Relaxed structures from a DFT study of C on Si's site near the interface of SiO2 on the polar faces of 4H-SiC

They can include metastable forms and reference structures, such as a clean host or a free molecule. Learned potentials proposed many of the starting structures, and made any amorphous part.

A periodic cell (C92H8O63Si119), relaxed in r2SCAN:
282
Lattice="11.0972 0 0 -0.4268 11.089 0 -0.8096 0.6209 25.9901" pbc="T T T"
C 4.06 4.635 0.503
C 4.932 1.635 0.646
C 3.168 7.624 0.621
C 7.962 1.04 0.734
C 0.972 5.3 0.725
C 6.157 6.863 0.696
C 8.275 9.027 0.697
C 10.852 0.11 0.761
C 1.886 2.381 0.757
C 10.014 3.05 0.783
C 7.033 3.889 0.774
C 9.184 6.066 0.81
C 0.183 8.288 0.8
C 5.304 9.816 0.78
C 2.318 10.559 0.756
Si 3.626 2.898 1.231
Si 2.754 5.853 1.167
Si 6.596 2.174 1.344
Si 5.738 5.129 1.29
Si 7.854 7.321 1.346
Si 4.876 8.084 1.327
Si 1.896 8.817 1.339
Si 7.034 10.32 1.266
Si 1.46 0.66 1.376
Si 0.606 3.578 1.38
Si 8.739 4.317 1.385
Si -0.225 6.585 1.432
Si 9.983 9.498 1.373
Si 4.034 11.042 1.358
Si 9.634 1.363 1.492
C 2.752 5.843 3.125
C 6.596 2.15 3.233
C 3.621 2.897 3.161
C 5.73 5.111 3.193
C 7.877 7.319 3.231
C 4.879 8.072 3.214
C 1.906 8.804 3.23
C 7.036 10.311 3.19
C 4.037 11.035 3.239
C 1.471 0.667 3.259
C 9.604 1.387 3.328
C 0.621 3.609 3.26
C 8.737 4.356 3.26
C -0.22 6.571 3.287
C 10.001 9.52 3.257
Si 5.311 3.386 3.838
Si 2.343 4.125 3.819
Si 4.45 6.341 3.822
Si 6.593 8.57 3.833
Si 6.173 0.428 3.858
Si 3.187 1.177 3.855
Si 0.213 1.895 3.918
Si 8.301 2.632 3.886
Si 10.447 4.844 3.89
Si 7.44 5.595 3.852
Si 1.498 7.071 3.851
Si 9.583 7.803 3.887
Si 3.608 9.306 3.863
Si 0.62 10.025 3.879
Si 8.728 10.75 3.896
C 5.315 3.38 5.74
C 2.347 4.125 5.734
C 7.444 5.597 5.746
C 4.456 6.345 5.729
C 1.495 7.073 5.75
C 6.592 8.566 5.737
C 6.173 0.416 5.754
C 3.188 1.17 5.762
C 0.207 1.897 5.794
C 8.301 2.633 5.769
C 10.446 4.85 5.77
C 9.587 7.807 5.771
C 3.609 9.303 5.761
C 0.623 10.028 5.778
C 8.728 10.755 5.78
Si 1.486 0.667 6.405
Si 9.585 1.397 6.383
Si 6.588 2.139 6.373
Si 3.616 2.892 6.386
Si 0.644 3.629 6.382
Si 8.731 4.364 6.373
Si 5.731 5.111 6.359
Si 2.765 5.844 6.386
Si -0.215 6.579 6.377
Si 7.868 7.329 6.366
Si 4.887 8.069 6.374
Si 1.91 8.797 6.394
Si 10.012 9.53 6.404
Si 7.019 10.277 6.394
Si 4.042 11.023 6.393
C 5.727 5.111 8.241
C 7.864 7.338 8.245
C 1.486 0.668 8.297
C 9.586 1.396 8.256
C 6.584 2.131 8.257
C 3.617 2.884 8.287
C 0.65 3.631 8.261
C 8.734 4.363 8.252
C 2.762 5.844 8.286
C -0.212 6.585 8.255
C 4.892 8.068 8.274
C 1.911 8.797 8.287
C 10.011 9.535 8.296
C 7.021 10.285 8.292
C 4.043 11.017 8.297
Si 6.995 3.863 8.837
Si 9.161 6.121 8.842
Si 7.883 0.93 8.901
Si 4.887 1.652 8.943
Si 1.914 2.401 8.93
Si 10.045 3.114 8.851
Si 4.035 4.608 8.923
Si 1.054 5.35 8.92
Si 6.166 6.827 8.891
Si 3.195 7.566 8.931
Si 0.204 8.301 8.915
Si 8.295 9.048 8.918
Si 5.321 9.783 8.934
Si 2.339 10.52 8.926
Si -0.657 11.268 8.912
C 10.057 3.105 10.712
C 6.987 3.851 10.687
C 9.15 6.133 10.693
C 7.892 0.943 10.812
C 1.909 2.405 10.838
C 4.034 4.602 10.83
C 1.046 5.348 10.829
C 6.164 6.812 10.772
C 3.206 7.567 10.836
C 0.198 8.298 10.809
C 8.283 9.054 10.842
C 2.342 10.517 10.818
C -0.661 11.274 10.804
C 4.887 1.644 10.874
C 5.339 9.78 10.867
Si 8.732 4.361 11.113
Si 1.484 0.668 11.42
Si 9.606 1.439 11.448
Si 6.609 2.176 11.447
Si 5.766 5.084 11.4
Si -0.27 6.565 11.419
Si 7.843 7.289 11.437
Si 1.912 8.79 11.447
Si 10.018 9.543 11.408
Si 7.037 10.322 11.393
Si 3.602 2.894 11.511
Si 0.608 3.626 11.466
Si 2.761 5.842 11.469
Si 4.931 8.026 11.499
Si 4.037 10.989 11.492
C 8.738 4.325 12.835
O 7.104 10.617 13.18
C 1.493 0.652 13.276
C 5.804 5.037 13.277
C -0.333 6.548 13.315
C 7.758 7.25 13.335
C 1.918 8.782 13.322
C 9.973 9.553 13.271
C 9.6 1.455 13.431
C 6.632 2.176 13.378
C 0.562 3.621 13.417
C 2.761 5.841 13.366
C 5.05 7.962 13.407
C 4.088 10.938 13.416
C 3.584 2.892 13.475
Si 7.615 5.411 13.808
Si 8.364 2.879 13.898
Si 10.184 4.794 13.868
Si 4.547 6.255 13.93
Si 1.401 7.066 13.917
Si 9.492 7.805 13.878
Si 0.623 10.02 13.91
Si 8.756 10.809 13.926
Si 6.18 0.474 13.972
Si 3.188 1.111 13.977
Si 0.249 1.87 14.003
Si 5.343 3.393 13.977
Si 2.242 4.181 14.059
C 6.531 8.024 14.099
Si 3.671 9.145 14.088
C 8.711 4.389 15.163
C 6.662 8.581 15.302
H 1.242 7.121 15.364
O 9.496 7.968 15.492
O 8.548 10.521 15.496
O 6.15 0.479 15.565
O 2.978 0.976 15.602
O 5.514 3.586 15.609
O 4.692 6.082 15.561
O 0.644 10.206 15.551
O 0.455 1.659 15.661
O 1.982 4.45 15.675
O 3.304 8.897 15.68
Si 8.268 8.947 16.035
Si 1.541 0.529 16.235
H 8.688 4.424 16.249
Si 5.157 4.871 16.535
H 10.431 1.789 17.126
Si 2.386 5.095 17.119
O 2.414 6.71 17.129
Si 3.055 8.207 17.141
Si 6.234 0.748 17.154
O 7.463 1.777 17.335
O 3.861 4.511 17.435
O 6.255 5.264 17.649
O 8.625 8.97 17.613
O 4.89 1.484 17.71
O 4.496 8.137 17.844
O 1.245 11.506 17.832
O 6.019 10.408 17.884
O 10.031 1.536 17.968
O 2.054 9.084 18.069
O 1.483 4.535 18.34
Si 8.62 2.164 18.393
O 8.739 3.788 18.499
Si 5.556 9.042 18.64
O 8.95 6.501 18.674
Si 8.363 8.009 18.875
Si 1.481 10.32 18.945
O 6.753 8.037 19.046
Si 4.567 2.209 19.133
O 3.002 2.579 19.309
Si 5.888 5.033 19.254
O 5.499 3.475 19.424
Si 8.715 5.097 19.461
Si 1.883 3.677 19.672
H 4.835 5.921 19.735
O 0.062 10.054 19.653
O 8.166 1.474 19.786
O 4.864 9.522 20.011
O 7.241 5.231 20.121
O 5.001 1.132 20.249
O 0.531 2.974 20.226
O 9.031 8.636 20.198
O 2.518 10.656 20.164
O 9.817 4.878 20.62
Si 4.072 10.751 20.664
Si 10.071 9.71 20.793
O 2.43 4.646 20.885
Si 8.665 1.184 21.288
Si -0.521 3.613 21.297
O 9.245 11.001 21.321
O 9.51 2.498 21.744
O 1.055 6.71 21.747
O -0.266 9.019 22.05
O 7.345 0.948 22.218
Si 1.648 5.258 22.174
O 4.51 10.689 22.226
O 0.399 4.239 22.501
Si 0.186 7.646 22.742
Si 5.619 11.532 23.069
O 9.965 6.795 23.198
O 2.527 5.524 23.51
O 5.223 1.576 23.846
O 1.132 7.937 24.034
O 8.834 4.463 24.102
O 4.097 3.703 24.222
O 9.774 2.035 24.32
O 5.081 5.988 24.312
O 3.933 8.178 24.265
O 6.678 8.245 24.279
O 2.396 10.121 24.336
O 8.708 10.378 24.332
O 6.158 10.652 24.302
O 0.001 11.231 24.333
O 2.617 1.587 24.368
Si 9.595 5.88 24.469
Si 3.675 5.181 24.604
Si 4.07 2.208 24.752
Si 5.32 7.513 24.817
Si 2.438 8.562 24.758
Si 7.314 9.672 24.832
Si 1.5 11.319 24.902
Si 9.635 11.626 24.885
Si 8.803 3.123 25.044
O 7.452 2.139 25.325
O -0.089 5.668 25.284
O 8.555 6.769 25.352
H 0.995 3.013 25.652
H 6.255 4.498 25.67
H -0.645 8.861 25.695
H 4.462 10.449 25.677

A periodic cell (C92H8O63Si119, charge +1, net moment 1 μB), relaxed in r2SCAN:
282
Lattice="11.0972 0 0 -0.4268 11.089 0 -0.8096 0.6209 25.9901" pbc="T T T"
C 4.058 4.642 0.509
C 3.162 7.631 0.616
C 7.959 1.047 0.743
C 4.93 1.642 0.656
C 0.97 5.309 0.731
C 6.154 6.871 0.701
C 8.273 9.035 0.705
C 10.849 0.119 0.767
C 1.885 2.39 0.765
C 10.011 3.058 0.79
C 7.031 3.898 0.782
C 9.182 6.075 0.816
C 0.181 8.297 0.806
C 5.301 9.824 0.787
C 2.316 10.568 0.762
Si 3.625 2.907 1.237
Si 2.752 5.861 1.169
Si 5.736 5.139 1.294
Si 4.871 8.092 1.327
Si 1.894 8.826 1.341
Si 7.031 10.328 1.273
Si 1.458 0.669 1.381
Si 6.594 2.183 1.351
Si 0.604 3.587 1.384
Si 8.736 4.326 1.391
Si -0.227 6.594 1.437
Si 7.851 7.329 1.351
Si 9.981 9.507 1.378
Si 4.032 11.05 1.365
Si 9.632 1.372 1.498
C 2.753 5.854 3.131
C 6.596 2.162 3.243
C 3.622 2.909 3.17
C 5.73 5.123 3.201
C 7.876 7.329 3.24
C 4.878 8.082 3.22
C 1.907 8.814 3.237
C 7.035 10.321 3.199
C 4.036 11.045 3.249
C 1.471 0.677 3.266
C 9.603 1.398 3.337
C 0.62 3.62 3.267
C 8.737 4.368 3.268
C -0.221 6.582 3.295
C 10.001 9.53 3.265
Si 5.312 3.399 3.845
Si 2.343 4.137 3.822
Si 4.451 6.353 3.826
Si 6.592 8.581 3.839
Si 6.173 0.44 3.864
Si 3.187 1.189 3.859
Si 0.213 1.906 3.92
Si 8.301 2.645 3.892
Si 10.447 4.855 3.894
Si 7.44 5.606 3.859
Si 1.498 7.082 3.854
Si 9.582 7.814 3.892
Si 3.609 9.316 3.867
Si 0.62 10.035 3.882
Si 8.728 10.761 3.901
C 2.349 4.138 5.74
C 4.46 6.358 5.74
C 6.594 8.578 5.75
C 6.176 0.431 5.765
C 3.191 1.185 5.769
C 0.208 1.909 5.798
C 8.303 2.648 5.78
C 5.319 3.398 5.753
C 10.447 4.862 5.779
C 7.447 5.612 5.76
C 1.496 7.084 5.758
C 9.587 7.819 5.782
C 3.613 9.315 5.771
C 0.624 10.04 5.785
C 8.729 10.768 5.789
Si 1.488 0.68 6.404
Si 9.587 1.411 6.385
Si 6.591 2.156 6.379
Si 3.619 2.907 6.388
Si 0.647 3.641 6.381
Si 8.734 4.378 6.383
Si 5.736 5.128 6.37
Si 2.769 5.857 6.386
Si -0.214 6.59 6.38
Si 7.87 7.342 6.376
Si 4.891 8.08 6.382
Si 1.912 8.809 6.394
Si 10.012 9.543 6.407
Si 7.021 10.291 6.4
Si 4.044 11.038 6.395
C 1.489 0.684 8.3
C 9.589 1.412 8.263
C 6.589 2.151 8.27
C 3.624 2.902 8.295
C 0.655 3.642 8.264
C 8.739 4.381 8.271
C 5.738 5.134 8.265
C 2.771 5.858 8.291
C -0.21 6.595 8.267
C 7.869 7.353 8.268
C 4.898 8.082 8.294
C 1.914 8.811 8.291
C 10.012 9.549 8.305
C 7.024 10.301 8.308
C 4.046 11.035 8.306
Si 7.887 0.95 8.904
Si 4.892 1.671 8.944
Si 1.921 2.416 8.927
Si 10.05 3.128 8.855
Si 7.002 3.881 8.853
Si 4.046 4.625 8.928
Si 1.065 5.358 8.911
Si 9.165 6.137 8.862
Si 6.177 6.85 8.92
Si 3.195 7.582 8.929
Si 0.206 8.314 8.909
Si 8.297 9.062 8.928
Si 5.321 9.802 8.935
Si 2.339 10.536 8.922
Si -0.653 11.285 8.909
C 10.065 3.116 10.722
C 6.996 3.874 10.711
C 9.158 6.151 10.73
C 7.894 0.965 10.821
C 1.924 2.421 10.838
C 4.057 4.624 10.842
C 1.069 5.349 10.816
C 6.181 6.853 10.837
C 3.201 7.586 10.844
C 0.199 8.307 10.804
C 2.339 10.535 10.817
C -0.655 11.291 10.806
C 4.893 1.666 10.883
C 8.287 9.076 10.867
C 5.334 9.808 10.879
Si 8.744 4.372 11.132
Si 1.487 0.69 11.415
Si 9.61 1.448 11.45
Si 5.785 5.111 11.426
Si -0.233 6.562 11.399
Si 1.9 8.813 11.434
Si 10.029 9.562 11.397
Si 7.035 10.347 11.386
Si 6.613 2.197 11.459
Si 3.613 2.918 11.512
Si 0.623 3.632 11.46
Si 2.776 5.85 11.461
Si 7.875 7.326 11.501
Si 4.909 8.069 11.49
Si 4.026 11.018 11.488
C 8.765 4.311 12.856
O 7.085 10.638 13.173
C 1.495 0.678 13.275
C 5.844 5.095 13.314
C -0.209 6.496 13.289
C 1.847 8.808 13.312
C 9.989 9.561 13.26
C 6.631 2.197 13.411
C 0.583 3.614 13.412
C 2.792 5.84 13.361
C 8.009 7.203 13.444
C 4.834 8.046 13.437
C 4.054 10.973 13.414
C 9.602 1.439 13.451
C 3.599 2.926 13.481
Si 9.723 7.77 13.845
Si 8.387 2.866 13.921
Si 10.229 4.772 13.87
Si 7.685 5.39 13.867
Si 1.458 7.058 13.911
Si 0.6 10.062 13.906
Si 8.738 10.787 13.908
Si 6.156 0.491 13.969
Si 3.18 1.155 13.975
Si 0.251 1.877 14.009
Si 5.355 3.433 14
Si 4.531 6.263 13.951
Si 2.251 4.189 14.063
Si 3.499 9.226 14.078
C 5.968 8.363 14.264
C 7.225 8.064 14.504
C 8.768 4.361 15.19
H 1.294 7.127 15.353
O 9.728 7.952 15.47
O 0.631 10.241 15.549
O 8.47 10.393 15.46
O 2.977 1.006 15.599
O 5.513 3.626 15.632
O 4.71 6.136 15.58
O 5.748 11.402 15.556
O 0.457 1.688 15.667
O 1.98 4.479 15.672
O 3.276 8.947 15.688
Si 8.379 8.784 15.861
Si 1.542 0.56 16.24
H 8.757 4.389 16.276
Si 5.154 4.913 16.56
Si 6.236 0.651 17.148
Si 2.366 5.116 17.128
O 2.378 6.736 17.133
Si 3.037 8.224 17.147
H 10.449 1.811 17.171
O 7.461 1.683 17.305
O 3.849 4.555 17.438
O 8.326 8.707 17.443
O 4.886 1.387 17.681
O 6.244 5.313 17.675
O 1.68 0.44 17.832
O 4.511 8.109 17.788
O 6.02 10.308 17.879
O 10.014 1.476 17.966
O 2.086 9.118 18.101
O 1.476 4.533 18.343
Si 8.595 2.094 18.388
O 8.696 3.717 18.485
O 8.886 6.411 18.665
Si 5.511 8.989 18.693
Si 8.263 7.898 18.841
Si 1.474 10.353 18.958
Si 4.57 2.157 19.089
O 6.679 7.977 19.171
O 3.017 2.571 19.256
O 5.529 3.412 19.319
Si 5.879 4.985 19.271
Si 8.69 5.01 19.471
O 0.039 10.078 19.614
Si 1.895 3.654 19.662
O 8.132 1.409 19.775
H 4.81 5.828 19.793
O 9.039 8.638 20.026
O 4.749 9.49 20.005
O 4.999 1.107 20.229
O 0.551 2.928 20.205
O 7.227 5.149 20.152
O 2.469 10.701 20.204
O 9.819 4.806 20.599
Si 10.047 9.675 20.733
Si 4.029 10.753 20.686
O 2.442 4.607 20.884
Si 8.645 1.133 21.279
Si -0.505 3.551 21.284
O 9.193 10.926 21.3
O 9.526 2.428 21.713
O 1.05 6.662 21.735
O -0.299 8.951 21.969
O 7.33 0.934 22.218
Si 1.65 5.217 22.173
O 4.502 10.684 22.23
O 0.406 4.186 22.486
Si 0.183 7.616 22.717
Si 5.609 11.526 23.081
O 9.964 6.775 23.192
O 2.519 5.499 23.511
O 5.212 1.571 23.848
O 1.135 7.952 23.994
O 8.828 4.465 24.108
O 4.117 3.708 24.234
O 9.766 2.041 24.321
O 5.073 5.998 24.313
O 3.93 8.189 24.264
O 6.677 8.249 24.284
O 2.391 10.133 24.338
O 8.703 10.386 24.337
O 6.15 10.65 24.313
O -0.004 11.238 24.336
O 2.612 1.6 24.377
Si 9.59 5.88 24.476
Si 3.674 5.182 24.609
Si 2.43 8.57 24.747
Si 4.069 2.214 24.761
Si 5.315 7.521 24.819
Si 7.313 9.675 24.84
Si 1.496 11.33 24.907
Si 9.63 11.633 24.89
Si 8.796 3.127 25.051
O 7.445 2.143 25.334
O -0.089 5.68 25.289
O 8.555 6.776 25.357
H 0.995 3.022 25.66
H 6.253 4.506 25.677
H -0.648 8.87 25.7
H 4.458 10.459 25.685

A periodic cell (C92H8O63Si119, charge -2), relaxed in r2SCAN:
282
Lattice="11.0972 0 0 -0.4268 11.089 0 -0.8096 0.6209 25.9901" pbc="T T T"
C 4.063 4.625 0.5
C 4.934 1.626 0.642
C 3.17 7.612 0.614
C 7.967 1.028 0.727
C 0.977 5.289 0.721
C 6.161 6.851 0.689
C 8.279 9.015 0.69
C 10.856 0.098 0.753
C 1.891 2.37 0.752
C 10.021 3.039 0.776
C 7.038 3.877 0.765
C 9.187 6.054 0.806
C 0.187 8.276 0.792
C 5.308 9.804 0.774
C 2.322 10.548 0.751
Si 3.629 2.887 1.237
Si 2.758 5.841 1.172
Si 6.602 2.163 1.343
Si 5.743 5.117 1.29
Si 7.858 7.308 1.347
Si 4.88 8.073 1.327
Si 1.899 8.805 1.339
Si 7.038 10.308 1.269
Si 1.464 0.649 1.378
Si 0.612 3.566 1.382
Si 8.743 4.304 1.385
Si -0.221 6.572 1.431
Si 9.988 9.486 1.372
Si 4.039 11.031 1.36
Si 9.639 1.351 1.49
C 2.759 5.83 3.117
C 6.603 2.136 3.224
C 3.627 2.886 3.156
C 5.736 5.097 3.184
C 7.883 7.305 3.223
C 4.885 8.058 3.205
C 1.913 8.791 3.221
C 10.008 9.507 3.248
C 7.042 10.298 3.182
C 4.042 11.023 3.233
C 1.476 0.655 3.252
C 9.611 1.373 3.32
C 0.628 3.595 3.253
C 8.744 4.341 3.252
C -0.213 6.558 3.278
Si 5.319 3.372 3.843
Si 2.349 4.113 3.825
Si 4.458 6.327 3.825
Si 6.599 8.556 3.837
Si 6.18 0.415 3.862
Si 3.193 1.165 3.859
Si 0.218 1.882 3.922
Si 8.307 2.616 3.889
Si 10.454 4.83 3.891
Si 7.447 5.579 3.853
Si 1.506 7.058 3.852
Si 9.591 7.79 3.887
Si 3.615 9.293 3.866
Si 0.627 10.012 3.881
Si 8.735 10.736 3.899
C 6.181 0.401 5.746
C 5.325 3.365 5.735
C 2.355 4.113 5.728
C 7.454 5.579 5.733
C 4.466 6.328 5.72
C 1.508 7.059 5.738
C 6.602 8.55 5.726
C 3.194 1.159 5.753
C 0.211 1.883 5.789
C 8.308 2.613 5.759
C 10.455 4.835 5.761
C 9.598 7.792 5.76
C 3.619 9.29 5.752
C 0.633 10.014 5.767
C 8.736 10.738 5.771
Si 1.491 0.654 6.411
Si 9.588 1.378 6.395
Si 6.599 2.121 6.385
Si 3.625 2.88 6.394
Si 0.652 3.616 6.389
Si 8.739 4.343 6.375
Si 5.743 5.095 6.367
Si 2.777 5.833 6.393
Si -0.201 6.564 6.377
Si 7.879 7.31 6.367
Si 4.897 8.052 6.379
Si 1.92 8.783 6.399
Si 10.023 9.514 6.408
Si 7.027 10.261 6.404
Si 4.048 11.012 6.399
C 8.745 4.335 8.234
C 5.743 5.096 8.236
C -0.189 6.569 8.237
C 7.882 7.312 8.225
C 1.49 0.658 8.288
C 9.586 1.372 8.257
C 6.596 2.111 8.256
C 3.627 2.876 8.282
C 0.661 3.617 8.255
C 2.778 5.834 8.281
C 4.904 8.051 8.259
C 1.923 8.783 8.278
C 10.026 9.517 8.279
C 7.029 10.261 8.282
C 4.047 11.01 8.283
Si 9.187 6.09 8.831
Si 7.882 0.896 8.94
Si 1.924 2.389 8.936
Si 10.055 3.088 8.858
Si 7.009 3.843 8.851
Si 4.052 4.601 8.932
Si 1.072 5.337 8.93
Si 6.186 6.817 8.902
Si 3.212 7.56 8.943
Si 0.214 8.285 8.921
Si 8.31 9.021 8.922
Si 5.323 9.77 8.935
Si 2.342 10.51 8.927
Si -0.654 11.247 8.922
Si 4.899 1.643 8.951
C 10.075 3.067 10.704
C 7.002 3.832 10.691
C 9.197 6.083 10.65
C 7.881 0.896 10.845
C 1.924 2.396 10.831
C 4.059 4.606 10.827
C 1.082 5.334 10.831
C 6.191 6.817 10.77
C 3.225 7.574 10.841
C 0.213 8.279 10.802
C 8.305 9.014 10.793
C 5.314 9.78 10.818
C 2.332 10.517 10.8
C -0.661 11.251 10.801
C 4.894 1.649 10.861
Si 8.758 4.334 11.11
Si 1.475 0.661 11.422
Si 5.798 5.094 11.409
Si -0.245 6.542 11.428
Si 7.905 7.263 11.441
Si 10.012 9.514 11.419
Si 9.59 1.401 11.467
Si 6.616 2.15 11.488
Si 3.619 2.9 11.51
Si 0.621 3.612 11.467
Si 2.801 5.854 11.483
Si 4.96 8.06 11.513
Si 1.917 8.795 11.455
Si 7.02 10.23 11.479
Si 4.023 11.004 11.486
C 8.775 4.264 12.825
C 7.999 7.135 13.209
C 1.457 0.671 13.275
C 5.85 5.082 13.281
C -0.232 6.52 13.329
C 1.906 8.818 13.323
C 10.007 9.526 13.28
C 9.565 1.407 13.426
C 6.606 2.165 13.407
C 0.59 3.616 13.415
C 2.858 5.904 13.381
C 5.031 8.184 13.439
C 6.924 10.231 13.352
C 3.971 11.033 13.373
C 3.59 2.939 13.465
Si 7.693 5.442 13.754
Si 9.537 7.758 13.826
Si 3.143 1.171 13.946
Si 8.35 2.848 13.888
Si 10.212 4.778 13.852
Si 4.684 6.398 13.929
Si 1.462 7.091 13.907
Si 0.605 10.025 13.898
Si 8.668 10.718 13.897
Si 6.113 0.354 14.007
Si 0.203 1.859 13.987
Si 5.366 3.425 13.97
Si 2.282 4.227 14.037
Si 3.649 9.279 14.062
C 6.053 9.195 14.178
C 8.747 4.382 15.143
H 1.291 7.165 15.354
O 6.721 8.678 15.366
O 9.37 7.911 15.461
O 8.633 10.49 15.531
O 5.989 0.574 15.617
O 2.937 1.06 15.588
O 5.496 3.646 15.616
O 4.83 6.21 15.577
O 0.659 10.217 15.552
O 0.394 1.66 15.661
O 2.015 4.499 15.667
O 3.318 8.998 15.683
Si 8.229 8.964 15.959
Si 1.516 0.56 16.205
H 8.734 4.44 16.23
Si 5.195 4.948 16.521
H 10.346 1.724 17.063
Si 2.406 5.168 17.091
O 2.425 6.783 17.124
Si 3.064 8.281 17.111
Si 6.164 0.79 17.171
O 7.386 1.827 17.379
O 3.887 4.621 17.434
O 8.425 8.893 17.557
O 6.273 5.293 17.685
O 1.647 0.457 17.818
O 4.829 1.484 17.802
O 4.508 8.188 17.827
O 9.98 1.558 17.947
O 6.005 10.444 17.904
O 2.086 9.137 18.098
O 1.496 4.619 18.325
Si 8.578 2.179 18.396
O 8.707 3.796 18.573
O 8.879 6.511 18.718
Si 5.52 9.097 18.671
Si 8.274 8.013 18.878
Si 1.47 10.376 18.928
Si 4.514 2.254 19.184
O 6.682 8.082 19.17
O 2.946 2.62 19.313
Si 5.841 5.075 19.265
O 5.433 3.527 19.467
Si 8.649 5.113 19.509
Si 1.85 3.743 19.646
O 0.051 10.084 19.638
H 4.797 5.981 19.733
O 8.152 1.467 19.795
O 4.783 9.595 20.011
O 9.011 8.689 20.142
O 0.48 3.06 20.19
O 7.179 5.251 20.173
O 2.462 10.735 20.19
O 4.931 1.22 20.354
O 9.751 4.925 20.681
Si 4.012 10.815 20.696
Si 10.059 9.73 20.766
O 2.414 4.673 20.886
Si 8.659 1.192 21.289
Si -0.555 3.652 21.297
O 9.248 11.016 21.334
O 9.5 2.511 21.743
O 1.043 6.721 21.748
O -0.293 9.015 22.024
O 7.343 0.949 22.227
Si 1.636 5.27 22.178
O 4.487 10.698 22.25
O 0.386 4.252 22.504
Si 0.168 7.657 22.735
Si 5.614 11.535 23.075
O 9.955 6.8 23.2
O 2.518 5.535 23.514
O 5.235 1.587 23.859
O 1.119 7.954 24.023
O 8.844 4.45 24.095
O 4.07 3.696 24.209
O 9.786 2.023 24.314
O 5.077 5.977 24.304
O 3.928 8.162 24.258
O 6.672 8.239 24.269
O 2.404 10.113 24.335
O 8.706 10.37 24.325
O 6.157 10.644 24.298
O 0.005 11.214 24.328
O 2.621 1.571 24.361
Si 9.596 5.872 24.466
Si 3.667 5.176 24.606
Si 4.067 2.205 24.756
Si 5.318 7.501 24.814
Si 2.435 8.553 24.756
Si 7.313 9.664 24.83
Si 1.504 11.307 24.904
Si 9.639 11.613 24.883
Si 8.814 3.111 25.042
O 7.465 2.125 25.317
O -0.085 5.667 25.276
O 8.547 6.751 25.345
H 1.002 3.002 25.647
H 6.261 4.486 25.661
H -0.641 8.849 25.687
H 4.466 10.438 25.672
